Relaxed structures from a DFT study of these cases:
- solid Ti(C6H10NO2)2(OtBu)2 (C6H10NO2 has SMILES CC([O-])=CC(=O)N(C)C); molecular crystal, 2 formula units per primitive cell
- gaseous Ti(C6H10NO2)2(OtBu)2 (C6H10NO2 has SMILES CC([O-])=CC(=O)N(C)C); 2 formula units per primitive cell

They can include metastable forms, forms that only their symmetry keeps from distorting, and reference structures, such as a clean host or a free molecule. Many lattices were held, and may come from another functional.

The crystal (TiC20H38N2O6), relaxed in rev-vdW-DF2 with the lattice free:
{"group": "C2/c", "cell": {"a": 9.453, "b": 15.25, "c": 16.849, "beta": 96.87}, "sites": [["C", "8f", 0.0321, 0.4623, 0.3925], ["C", "8f", 0.034, 0.1617, 0.4639], ["C", "8f", 0.1168, 0.222, 0.8506], ["C", "8f", 0.1303, 0.1166, 0.4092], ["C", "8f", 0.142, 0.0184, 0.4283], ["C", "8f", 0.1594, 0.3718, 0.3053], ["C", "8f", 0.2219, 0.3408, 0.5821], ["C", "8f", 0.224, 0.4716, 0.8252], ["C", "8f", 0.2314, 0.2126, 0.7963], ["C", "8f", 0.2392, 0.1376, 0.7506], ["H", "8f", 0.0079, 0.3989, 0.0891], ["H", "8f", 0.0231, 0.2318, 0.4489], ["H", "8f", 0.0358, 0.0123, 0.9201], ["H", "8f", 0.0445, 0.1655, 0.8473], ["H", "8f", 0.0533, 0.2815, 0.8342], ["H", "8f", 0.0565, 0.4972, 0.143], ["H", "8f", 0.0685, 0.4977, 0.9454], ["H", "8f", 0.0727, 0.1318, 0.0436], ["H", "8f", 0.0797, 0.1551, 0.5269], ["H", "8f", 0.1557, 0.371, 0.6243], ["H", "8f", 0.163, 0.0167, 0.1803], ["H", "8f", 0.1638, 0.0851, 0.758], ["H", "8f", 0.166, 0.2308, 0.9129], ["H", "8f", 0.1681, 0.349, 0.5209], ["H", "8f", 0.1743, 0.4419, 0.7688], ["H", "8f", 0.1882, 0.008, 0.4908], ["H", "8f", 0.2096, 0.0147, 0.8886], ["H", "8f", 0.219, 0.4231, 0.8729], ["H", "8f", 0.2312, 0.2703, 0.5955], ["N", "8f", 0.1502, 0.4489, 0.3457], ["O", "8f", 0.0682, 0.1249, 0.3281], ["O", "8f", 0.0763, 0.309, 0.3211], ["O", "8f", 0.1815, 0.2212, 0.2022], ["Ti", "4e", 0, 0.2025, 0.25]]}

A free molecule (20 C, 38 H, 2 N, 6 O and 1 Ti atoms), relaxed in rev-vdW-DF2:
67
pbc="F F F"
H -3.21 1.995 0.627
H 0.107 -0.968 -3.705
H -3.876 1.109 2.669
H -2.511 0.879 3.81
H -3.185 -0.522 2.965
H 2.352 -0.605 -4.181
H 3.445 -1.188 -2.884
H 3.117 0.545 -3.033
H 0.278 2.347 -2.287
H -0.223 4.061 -2.155
H -0.981 3 -3.383
H -3.001 3.671 -2.534
H -3.046 4.055 -0.792
H -3.709 2.504 -1.394
H -2.921 -1.472 -0.334
H -3.316 -2.89 -1.355
H -4.11 -1.316 -1.667
H -3.428 -1.544 -3.843
H -1.897 -2.42 -4.11
H -1.947 -0.633 -4.216
H 0.976 2.639 3.262
H 0.555 3.137 1.6
H 1.779 4.06 2.527
H 4.384 1.306 2.395
H 3.24 1.591 3.734
H 4.092 2.973 2.979
H 3.746 1.946 0.023
H 2.172 2.727 -0.292
H 3.471 3.637 0.547
H 2.214 -3.694 -0.098
H 0.5 -3.486 -0.554
H 1.032 -4.989 0.262
H 1.662 -3.306 3.602
H 2.891 -3.619 2.347
H 1.701 -4.889 2.767
H -0.76 -2.934 2.938
H -0.785 -4.525 2.116
H -1.235 -3.037 1.221
O -0.048 1.413 -0.286
O -0.715 -1.16 -0.472
O -0.826 0.087 1.94
O 1.848 -0.425 -0.927
O 1.926 0.836 1.585
O 1.152 -1.854 1.469
C -2.229 1.529 0.659
C 0.241 -0.871 -2.631
C -1.258 1.83 -0.346
C -0.85 -1.132 -1.745
C -1.935 0.728 1.755
C 1.52 -0.59 -2.167
N -1.597 2.617 -1.415
N -2.097 -1.395 -2.249
C -2.95 0.549 2.856
C 2.664 -0.454 -3.139
C -0.572 3.032 -2.361
C -2.905 3.243 -1.528
C -3.171 -1.794 -1.351
C -2.343 -1.507 -3.678
C 1.378 3.053 2.324
C 3.621 1.996 2.784
C 3 2.648 0.428
C 1.176 -3.898 0.209
C 1.846 -3.804 2.639
C -0.565 -3.453 1.988
C 2.476 2.134 1.774
C 0.897 -3.249 1.571
Ti 0.744 -0.246 0.738
